Relaxed structures from a DFT study of GaEt3 adsorbed on bare cubic TaN(100), distorted

They can include metastable forms and reference structures, such as a clean host or a free molecule. Learned potentials proposed many of the starting structures, and made any amorphous part.

A slab (C6GaH15N48Ta48), relaxed in r2SCAN+rVV10 with the first 32 atoms held:
118
Lattice="12.4087 0 0 0 12.4087 0 0 0 26" pbc="T T F"
N 0 0 5
N 3.102 0 5
N 6.204 0 5
N 9.306 0 5
Ta 1.551 1.551 5
Ta 4.653 1.551 5
Ta 7.755 1.551 5
Ta 10.858 1.551 5
N 0 3.102 5
N 3.102 3.102 5
N 6.204 3.102 5
N 9.306 3.102 5
Ta 1.551 4.653 5
Ta 4.653 4.653 5
Ta 7.755 4.653 5
Ta 10.858 4.653 5
N 0 6.204 5
N 3.102 6.204 5
N 6.204 6.204 5
N 9.306 6.204 5
Ta 1.551 7.755 5
Ta 4.653 7.755 5
Ta 7.755 7.755 5
Ta 10.858 7.755 5
N 0 9.306 5
N 3.102 9.306 5
N 6.204 9.306 5
N 9.306 9.306 5
Ta 1.551 10.858 5
Ta 4.653 10.858 5
Ta 7.755 10.858 5
Ta 10.858 10.858 5
Ta 9.154 0.006 7.128
N 4.596 1.37 7.097
N 10.854 1.375 7.139
N 1.599 1.741 7.098
Ta 9.451 3.099 7.106
N 1.599 4.466 7.1
N 7.774 4.489 7.14
N 4.62 4.842 7.099
Ta 9.177 6.217 7.113
N 4.621 7.562 7.101
N 10.869 7.579 7.149
N 1.594 7.933 7.1
N 7.76 7.931 7.144
Ta 9.454 9.289 7.109
N 1.603 10.663 7.104
N 7.774 10.687 7.142
N 4.588 11.036 7.101
N 10.843 11.024 7.139
Ta 2.881 -0.001 7.164
Ta 6.284 0.007 7.224
N 7.761 1.717 7.154
Ta 3.319 3.115 7.162
Ta 6.062 3.092 7.21
Ta 12.322 3.105 7.225
N 10.85 4.823 7.151
Ta 0.155 6.198 7.203
Ta 2.9 6.201 7.162
Ta 6.303 6.208 7.234
Ta 3.316 9.283 7.156
Ta 6.059 9.315 7.193
Ta 12.323 9.303 7.229
Ta 0.148 12.403 7.191
Ta 4.779 1.458 9.243
Ta 1.429 1.632 9.218
Ta 10.996 1.669 9.233
Ta 10.997 4.542 9.244
Ta 1.438 4.58 9.22
Ta 4.769 4.744 9.219
Ta 7.629 4.79 9.24
Ta 7.629 7.644 9.24
Ta 4.767 7.678 9.22
Ta 1.436 7.825 9.22
Ta 10.988 7.864 9.244
Ta 10.992 10.734 9.236
Ta 1.431 10.773 9.222
Ta 4.772 10.956 9.223
Ta 7.63 1.424 9.32
N 3.14 3.095 9.346
N 9.334 3.108 9.31
N 9.319 9.302 9.329
Ta 7.627 10.969 9.259
N 9.31 12.403 9.323
N 3.066 6.206 9.382
N 9.303 6.208 9.352
N 3.143 9.317 9.35
N 3.063 12.399 9.358
N 6.236 3.123 9.513
N 6.225 9.3 9.525
N 12.377 12.404 9.541
N 12.382 6.203 9.559
N 0.034 3.107 9.923
N 6.178 6.21 9.917
N 0.028 9.298 9.919
N 6.139 12.373 10.105
H 8.235 2.509 11.203
H 8.377 10.307 11.4
H 3.954 1.142 11.466
H 10.039 0.698 11.788
Ga 6.847 0.067 11.986
C 8.111 1.718 11.958
H 5.068 2.452 11.981
H 6.088 9.446 12.244
C 4.456 1.612 12.333
C 7.84 10.75 12.261
C 9.508 1.369 12.477
H 10.13 2.257 12.627
H 7.555 2.278 12.722
H 3.631 2.046 12.908
C 6.946 9.677 12.884
H 8.672 10.993 12.931
C 5.277 0.572 13.089
H 7.479 8.736 13.058
H 4.656 12.117 13.341
H 9.463 0.842 13.433
H 6.549 10.012 13.845
H 5.629 0.994 14.036

A slab (C6GaH15N48Ta48), relaxed in r2SCAN+rVV10 with the first 32 atoms held:
118
Lattice="12.4087 0 0 0 12.4087 0 0 0 26" pbc="T T F"
N 0 0 5
N 3.102 0 5
N 6.204 0 5
N 9.306 0 5
Ta 1.551 1.551 5
Ta 4.653 1.551 5
Ta 7.755 1.551 5
Ta 10.858 1.551 5
N 0 3.102 5
N 3.102 3.102 5
N 6.204 3.102 5
N 9.306 3.102 5
Ta 1.551 4.653 5
Ta 4.653 4.653 5
Ta 7.755 4.653 5
Ta 10.858 4.653 5
N 0 6.204 5
N 3.102 6.204 5
N 6.204 6.204 5
N 9.306 6.204 5
Ta 1.551 7.755 5
Ta 4.653 7.755 5
Ta 7.755 7.755 5
Ta 10.858 7.755 5
N 0 9.306 5
N 3.102 9.306 5
N 6.204 9.306 5
N 9.306 9.306 5
Ta 1.551 10.858 5
Ta 4.653 10.858 5
Ta 7.755 10.858 5
Ta 10.858 10.858 5
N 4.647 1.358 7.13
N 10.855 1.357 7.135
N 1.602 1.72 7.101
N 7.807 1.718 7.096
Ta 3.3 3.093 7.136
Ta 9.499 3.094 7.138
N 1.61 4.478 7.105
N 7.816 4.48 7.094
N 4.631 4.838 7.134
N 10.841 4.84 7.138
N 4.641 7.566 7.142
N 10.844 7.567 7.138
N 1.595 7.932 7.101
N 7.801 7.925 7.102
Ta 3.294 9.306 7.12
Ta 9.496 9.307 7.13
N 1.599 10.68 7.102
N 7.806 10.688 7.098
N 4.643 11.043 7.142
N 10.847 11.043 7.136
Ta 6.355 0.006 7.225
Ta 9.128 0.001 7.169
Ta 6.161 3.099 7.207
Ta 12.339 3.102 7.206
Ta 0.138 6.202 7.199
Ta 2.92 6.209 7.158
Ta 6.347 6.193 7.216
Ta 9.124 6.206 7.168
Ta 6.126 9.305 7.213
Ta 12.327 9.306 7.211
Ta 0.143 12.404 7.205
Ta 2.926 12.403 7.16
Ta 1.447 1.617 9.219
Ta 4.773 1.648 9.236
Ta 11.006 1.647 9.235
Ta 1.451 4.586 9.218
Ta 4.78 4.558 9.232
Ta 11.013 4.551 9.238
Ta 1.454 7.812 9.213
Ta 7.649 7.835 9.218
Ta 4.792 7.86 9.245
Ta 10.999 7.855 9.24
Ta 4.793 10.75 9.246
Ta 1.454 10.798 9.216
Ta 7.651 10.767 9.217
Ta 10.999 10.756 9.238
N 3.098 0.002 9.314
Ta 7.649 1.629 9.302
Ta 7.65 4.578 9.276
N 3.094 6.2 9.312
N 9.308 6.21 9.285
N 9.321 12.402 9.281
N 3.12 3.109 9.402
N 9.358 3.106 9.382
N 3.132 9.304 9.404
N 9.342 9.303 9.413
N 6.168 6.213 9.549
N 6.168 12.392 9.543
N 12.39 6.205 9.568
N 12.393 12.405 9.571
N 0.038 3.101 9.914
N 0.04 9.305 9.895
N 6.23 9.305 9.934
N 6.126 3.116 10.073
H 8.227 0.606 11.165
H 8.46 5.276 11.232
H 3.968 1.969 11.697
C 8.035 1.363 11.944
Ga 6.861 3.07 11.926
H 10.013 2.296 11.951
C 7.944 4.778 12.076
H 6.269 6.162 12.279
H 4.999 0.738 12.449
H 7.407 0.776 12.627
C 4.449 1.665 12.642
C 9.392 1.656 12.589
H 8.815 4.453 12.66
H 9.959 0.743 12.796
C 7.16 5.854 12.832
H 7.758 6.753 13.014
C 5.352 2.775 13.175
H 3.622 1.415 13.315
H 4.78 3.696 13.32
H 9.281 2.19 13.538
H 6.824 5.482 13.803
H 5.746 2.495 14.158

A slab (C6GaH15N48Ta48), relaxed in r2SCAN+rVV10 with the first 32 atoms held:
118
Lattice="12.4087 0 0 0 12.4087 0 0 0 26" pbc="T T F"
N 0 0 5
N 3.102 0 5
N 6.204 0 5
N 9.306 0 5
Ta 1.551 1.551 5
Ta 4.653 1.551 5
Ta 7.755 1.551 5
Ta 10.858 1.551 5
N 0 3.102 5
N 3.102 3.102 5
N 6.204 3.102 5
N 9.306 3.102 5
Ta 1.551 4.653 5
Ta 4.653 4.653 5
Ta 7.755 4.653 5
Ta 10.858 4.653 5
N 0 6.204 5
N 3.102 6.204 5
N 6.204 6.204 5
N 9.306 6.204 5
Ta 1.551 7.755 5
Ta 4.653 7.755 5
Ta 7.755 7.755 5
Ta 10.858 7.755 5
N 0 9.306 5
N 3.102 9.306 5
N 6.204 9.306 5
N 9.306 9.306 5
Ta 1.551 10.858 5
Ta 4.653 10.858 5
Ta 7.755 10.858 5
Ta 10.858 10.858 5
Ta 9.175 0.018 7.113
N 4.619 1.362 7.102
N 10.871 1.375 7.147
N 1.59 1.733 7.1
N 7.759 1.73 7.146
Ta 9.457 3.084 7.11
N 1.602 4.462 7.105
N 7.781 4.484 7.13
N 4.588 4.833 7.095
N 10.838 4.823 7.147
Ta 9.157 6.22 7.128
N 4.603 7.567 7.098
N 10.856 7.584 7.14
N 1.596 7.947 7.097
Ta 9.448 9.301 7.107
N 1.603 10.671 7.099
N 7.771 10.697 7.136
N 4.614 11.043 7.1
Ta 2.897 0 7.161
Ta 6.299 0.008 7.231
Ta 3.314 3.082 7.157
Ta 6.058 3.109 7.188
Ta 12.321 3.104 7.231
Ta 0.148 6.2 7.194
Ta 2.883 6.207 7.168
Ta 6.28 6.216 7.223
N 7.756 7.925 7.154
Ta 3.324 9.309 7.164
Ta 6.055 9.294 7.212
Ta 12.322 9.312 7.226
N 10.846 11.028 7.151
Ta 0.154 12.404 7.202
Ta 7.629 1.44 9.243
Ta 4.771 1.472 9.223
Ta 1.437 1.62 9.22
Ta 10.982 1.666 9.243
Ta 10.985 4.537 9.243
Ta 1.429 4.575 9.224
Ta 4.771 4.741 9.217
Ta 7.637 4.758 9.229
Ta 1.428 7.831 9.216
Ta 10.996 7.875 9.235
Ta 10.992 10.748 9.244
Ta 1.433 10.791 9.219
Ta 4.774 10.966 9.217
Ta 7.634 10.992 9.234
N 9.312 3.105 9.34
N 9.304 6.197 9.341
Ta 7.622 7.638 9.315
Ta 4.784 7.662 9.274
N 3.128 9.313 9.326
N 9.324 9.321 9.313
N 3.064 0.004 9.383
N 9.303 0.007 9.354
N 3.141 3.114 9.35
N 3.067 6.199 9.361
N 6.226 3.095 9.528
N 12.373 6.202 9.547
N 6.238 9.337 9.499
N 12.376 0.003 9.558
N 6.186 0.009 9.931
N 0.029 3.097 9.911
N 0.034 9.311 9.912
N 6.188 6.108 10.085
H 8.708 8.165 11.202
H 4.091 8.42 11.269
H 7.486 3.957 11.706
Ga 6.257 6.803 11.962
C 7.964 7.97 11.993
H 7.025 9.943 12.033
H 3.177 6.131 12.104
C 4.529 7.847 12.111
H 8.642 5.015 12.533
C 7.729 4.426 12.674
C 3.418 6.995 12.731
H 8.557 7.336 12.665
C 7.671 9.317 12.659
H 4.794 8.677 12.778
H 2.49 7.559 12.876
H 8.584 9.884 12.867
C 6.562 5.271 13.179
H 7.983 3.592 13.337
H 5.66 4.658 13.268
H 7.148 9.187 13.61
H 3.723 6.609 13.706
H 6.781 5.649 14.184

A slab (C6GaH15N48Ta48), relaxed in r2SCAN+rVV10 with the first 32 atoms held:
118
Lattice="12.4087 0 0 0 12.4087 0 0 0 26" pbc="T T F"
N 0 0 5
N 3.102 0 5
N 6.204 0 5
N 9.306 0 5
Ta 1.551 1.551 5
Ta 4.653 1.551 5
Ta 7.755 1.551 5
Ta 10.858 1.551 5
N 0 3.102 5
N 3.102 3.102 5
N 6.204 3.102 5
N 9.306 3.102 5
Ta 1.551 4.653 5
Ta 4.653 4.653 5
Ta 7.755 4.653 5
Ta 10.858 4.653 5
N 0 6.204 5
N 3.102 6.204 5
N 6.204 6.204 5
N 9.306 6.204 5
Ta 1.551 7.755 5
Ta 4.653 7.755 5
Ta 7.755 7.755 5
Ta 10.858 7.755 5
N 0 9.306 5
N 3.102 9.306 5
N 6.204 9.306 5
N 9.306 9.306 5
Ta 1.551 10.858 5
Ta 4.653 10.858 5
Ta 7.755 10.858 5
Ta 10.858 10.858 5
N 4.624 1.37 7.135
N 10.834 1.368 7.142
N 1.608 1.731 7.104
N 7.826 1.726 7.091
Ta 3.301 3.118 7.14
Ta 9.5 3.121 7.139
N 1.598 4.487 7.101
N 7.804 4.489 7.098
N 4.652 4.845 7.137
N 10.854 4.853 7.131
N 4.643 7.575 7.133
N 10.843 7.576 7.133
N 1.6 7.934 7.103
N 7.8 7.931 7.096
Ta 3.289 9.313 7.122
Ta 9.491 9.31 7.132
N 1.591 10.687 7.1
N 7.793 10.689 7.102
N 10.844 11.048 7.143
N 4.639 11.055 7.142
Ta 0.134 0.007 7.2
Ta 2.916 -0.001 7.159
Ta 6.342 0.014 7.206
Ta 6.155 3.111 7.207
Ta 12.336 3.103 7.21
Ta 0.143 6.214 7.201
Ta 2.928 6.21 7.158
Ta 6.354 6.196 7.23
Ta 9.127 6.206 7.166
Ta 6.12 9.313 7.212
Ta 12.327 9.309 7.211
Ta 9.127 12.399 7.166
Ta 1.448 1.615 9.218
Ta 4.782 1.644 9.234
Ta 7.654 1.619 9.236
Ta 11.001 1.651 9.244
Ta 1.445 4.588 9.216
Ta 11.01 4.551 9.235
Ta 1.448 7.826 9.216
Ta 7.659 7.844 9.212
Ta 4.786 7.875 9.237
Ta 10.995 7.862 9.238
Ta 1.45 10.799 9.214
Ta 4.788 10.756 9.244
Ta 7.647 10.782 9.218
Ta 10.998 10.76 9.244
N 3.091 0.008 9.312
N 9.293 0.009 9.3
Ta 4.781 4.55 9.265
Ta 7.638 4.577 9.31
N 3.092 6.209 9.302
N 9.309 6.229 9.278
N 3.121 3.095 9.399
N 9.348 3.098 9.396
N 3.126 9.313 9.411
N 9.34 9.317 9.418
N 6.169 6.234 9.515
N 6.168 12.398 9.546
N 12.387 0.002 9.57
N 12.389 6.21 9.56
N 0.035 3.102 9.91
N 0.034 9.311 9.909
N 6.228 9.31 9.924
N 6.187 3.022 10.078
H 8.711 5.151 11.147
H 4.071 5.201 11.367
H 7.456 0.845 11.485
C 7.96 4.937 11.928
H 8.719 2.001 12.018
Ga 6.286 3.702 11.958
H 6.95 6.877 11.97
H 3.283 2.873 12.18
C 4.534 4.662 12.217
C 7.891 1.367 12.358
H 8.566 4.323 12.605
C 7.637 6.283 12.583
C 3.484 3.732 12.829
H 8.534 6.885 12.761
H 8.336 0.559 12.948
H 4.753 5.497 12.894
H 2.527 4.235 13.002
C 6.808 2.156 13.086
H 5.959 1.508 13.32
H 7.143 6.15 13.55
H 3.826 3.336 13.787
H 7.196 2.527 14.041

A slab (C6GaH15N48Ta48), relaxed in rev-vdW-DF2 with the first 32 atoms held:
118
Lattice="12.4534 0 0 0 12.4534 0 0 0 26.0936" pbc="T T F"
N 0 0 5.018
N 3.113 0 5.018
N 6.226 0 5.018
N 9.339 0 5.018
Ta 1.557 1.557 5.018
Ta 4.67 1.557 5.018
Ta 7.783 1.557 5.018
Ta 10.897 1.557 5.018
N 0 3.113 5.018
N 3.113 3.113 5.018
N 6.226 3.113 5.018
N 9.339 3.113 5.018
Ta 1.557 4.67 5.018
Ta 4.67 4.67 5.018
Ta 7.783 4.67 5.018
Ta 10.897 4.67 5.018
N 0 6.226 5.018
N 3.113 6.226 5.018
N 6.226 6.226 5.018
N 9.339 6.226 5.018
Ta 1.557 7.783 5.018
Ta 4.67 7.783 5.018
Ta 7.783 7.783 5.018
Ta 10.897 7.783 5.018
N 0 9.339 5.018
N 3.113 9.339 5.018
N 6.226 9.339 5.018
N 9.339 9.339 5.018
Ta 1.557 10.897 5.018
Ta 4.67 10.897 5.018
Ta 7.783 10.897 5.018
Ta 10.897 10.897 5.018
N 4.627 1.389 7.129
N 1.581 1.744 7.149
N 4.661 4.843 7.145
N 4.66 7.607 7.144
N 4.623 11.062 7.137
Ta 2.936 0.001 7.186
Ta 6.308 0.003 7.235
Ta 9.177 0.003 7.179
N 10.887 1.384 7.15
N 7.794 1.72 7.17
Ta 3.299 3.126 7.181
Ta 6.106 3.097 7.241
Ta 9.489 3.113 7.157
N 1.581 4.492 7.156
N 7.798 4.498 7.163
N 10.885 4.84 7.162
Ta 2.958 6.224 7.182
Ta 9.199 6.231 7.159
N 10.894 7.612 7.159
N 1.579 7.957 7.155
N 7.795 7.959 7.165
Ta 3.298 9.321 7.177
Ta 9.493 9.336 7.16
Ta 6.103 9.352 7.23
N 1.584 10.71 7.153
N 7.8 10.729 7.165
N 10.884 11.067 7.154
Ta 0.124 12.451 7.246
Ta 12.345 3.119 7.251
Ta 0.125 6.224 7.251
Ta 6.334 6.228 7.257
Ta 12.348 9.337 7.251
Ta 1.469 1.524 9.262
Ta 4.763 1.482 9.272
Ta 10.997 1.611 9.251
Ta 10.997 4.63 9.265
Ta 1.473 4.707 9.273
Ta 4.753 4.736 9.265
Ta 7.676 4.786 9.277
Ta 1.469 7.747 9.271
Ta 4.752 7.733 9.264
Ta 7.679 7.692 9.274
Ta 10.988 7.824 9.265
Ta 10.993 10.839 9.258
Ta 1.471 10.922 9.268
Ta 4.758 10.98 9.267
Ta 7.663 10.992 9.306
Ta 7.669 1.452 9.355
N 3.143 3.111 9.373
N 9.358 3.118 9.36
N 9.342 6.23 9.429
N 3.144 9.348 9.375
N 9.347 9.337 9.378
N 9.353 12.448 9.398
N 3.084 6.23 9.483
N 3.08 12.447 9.47
N 6.236 3.133 9.554
N 6.231 9.334 9.566
N 0.052 3.116 9.7
N 12.418 6.227 9.706
N 0.047 9.334 9.702
N 12.412 12.45 9.678
N 6.197 6.235 9.847
N 6.147 12.434 10.085
H 8.256 2.535 11.251
H 8.418 10.299 11.398
H 4.044 1.359 11.592
H 10.072 0.793 11.928
Ga 6.857 0.055 11.998
C 8.095 1.746 12.014
H 6.156 9.43 12.321
C 7.886 10.776 12.253
H 5.094 2.536 12.441
C 9.468 1.416 12.613
C 4.484 1.629 12.581
H 7.482 2.309 12.742
H 10.05 2.324 12.842
C 7.022 9.712 12.941
H 8.736 11.067 12.896
C 5.283 0.463 13.156
H 3.608 1.914 13.19
H 7.586 8.787 13.15
H 4.644 12.025 13.265
H 9.379 0.843 13.55
H 6.628 10.082 13.899
H 5.648 0.717 14.165

A slab (C6GaH15N48Ta48), relaxed in vdW-DF2 with the first 32 atoms held:
118
Lattice="12.7711 0 0 0 12.7711 0 0 0 26.7592" pbc="T T F"
N 0 0 5.146
N 3.193 0 5.146
N 6.385 0 5.146
N 9.578 0 5.146
Ta 1.596 1.596 5.146
Ta 4.789 1.596 5.146
Ta 7.981 1.596 5.146
Ta 11.175 1.596 5.146
N 0 3.193 5.146
N 3.193 3.193 5.146
N 6.385 3.193 5.146
N 9.578 3.193 5.146
Ta 1.596 4.789 5.146
Ta 4.789 4.789 5.146
Ta 7.981 4.789 5.146
Ta 11.175 4.789 5.146
N 0 6.385 5.146
N 3.193 6.385 5.146
N 6.385 6.385 5.146
N 9.578 6.385 5.146
Ta 1.596 7.981 5.146
Ta 4.789 7.981 5.146
Ta 7.981 7.981 5.146
Ta 11.175 7.981 5.146
N 0 9.578 5.146
N 3.193 9.578 5.146
N 6.385 9.578 5.146
N 9.578 9.578 5.146
Ta 1.596 11.175 5.146
Ta 4.789 11.175 5.146
Ta 7.981 11.175 5.146
Ta 11.175 11.175 5.146
Ta 9.509 0.127 7.34
N 4.729 1.433 7.328
N 1.647 1.766 7.326
Ta 9.657 3.067 7.326
N 1.657 4.582 7.319
N 4.729 4.995 7.326
Ta 9.516 6.519 7.334
N 4.743 7.81 7.331
N 1.645 8.146 7.329
Ta 9.657 9.434 7.328
N 1.658 10.965 7.324
N 4.713 11.374 7.336
N 11.264 1.43 7.391
N 7.891 1.755 7.384
Ta 3.432 3.214 7.376
Ta 6.204 3.225 7.414
N 8.039 4.692 7.353
N 11.127 4.891 7.357
Ta 0.187 6.352 7.413
Ta 2.956 6.37 7.38
N 11.278 7.818 7.391
N 7.889 8.14 7.376
Ta 3.43 9.579 7.374
Ta 6.201 9.609 7.4
N 8.037 11.069 7.351
N 11.123 11.268 7.353
Ta 0.184 12.737 7.409
Ta 2.946 12.757 7.384
Ta 6.424 0.018 7.491
Ta 12.722 3.179 7.505
Ta 6.436 6.398 7.51
Ta 12.725 9.56 7.511
Ta 1.451 1.696 9.547
Ta 11.322 4.634 9.543
Ta 1.448 4.665 9.544
Ta 4.944 4.93 9.55
Ta 7.843 4.954 9.543
Ta 4.936 7.885 9.548
Ta 1.446 11.046 9.55
Ta 11.318 11.01 9.54
Ta 4.939 11.329 9.542
Ta 7.83 11.323 9.519
Ta 4.94 1.486 9.55
Ta 7.83 1.456 9.575
Ta 11.332 1.735 9.569
N 3.2 3.184 9.571
N 9.62 3.188 9.583
N 3.183 6.39 9.598
N 9.555 6.386 9.604
Ta 7.844 7.846 9.565
Ta 1.455 8.077 9.552
Ta 11.324 8.111 9.577
N 3.205 9.578 9.58
N 9.608 9.572 9.591
N 3.181 12.769 9.602
N 9.54 12.767 9.592
N 6.421 3.221 9.775
N 12.737 6.368 9.802
N 6.414 9.592 9.769
N 12.729 12.75 9.791
N 0.026 3.188 10.296
N 6.373 6.4 10.296
N 0.021 9.565 10.294
N 6.373 12.756 10.465
H 8.358 2.233 11.797
H 4.318 1.737 11.886
H 8.335 10.598 12.102
H 10.126 0.506 12.523
Ga 6.899 0.028 12.634
H 5.958 9.725 12.623
C 8.244 1.623 12.712
C 4.461 1.743 12.986
C 7.749 10.954 12.966
C 9.653 1.223 13.203
H 5.088 2.612 13.206
H 10.324 2.085 13.294
H 4.401 12.363 13.295
H 3.46 1.936 13.389
H 7.784 2.337 13.407
C 6.73 9.872 13.386
C 5.084 0.429 13.48
H 7.202 8.897 13.556
H 8.498 11.096 13.754
H 9.605 0.742 14.184
H 6.22 10.155 14.311
H 5.227 0.479 14.565
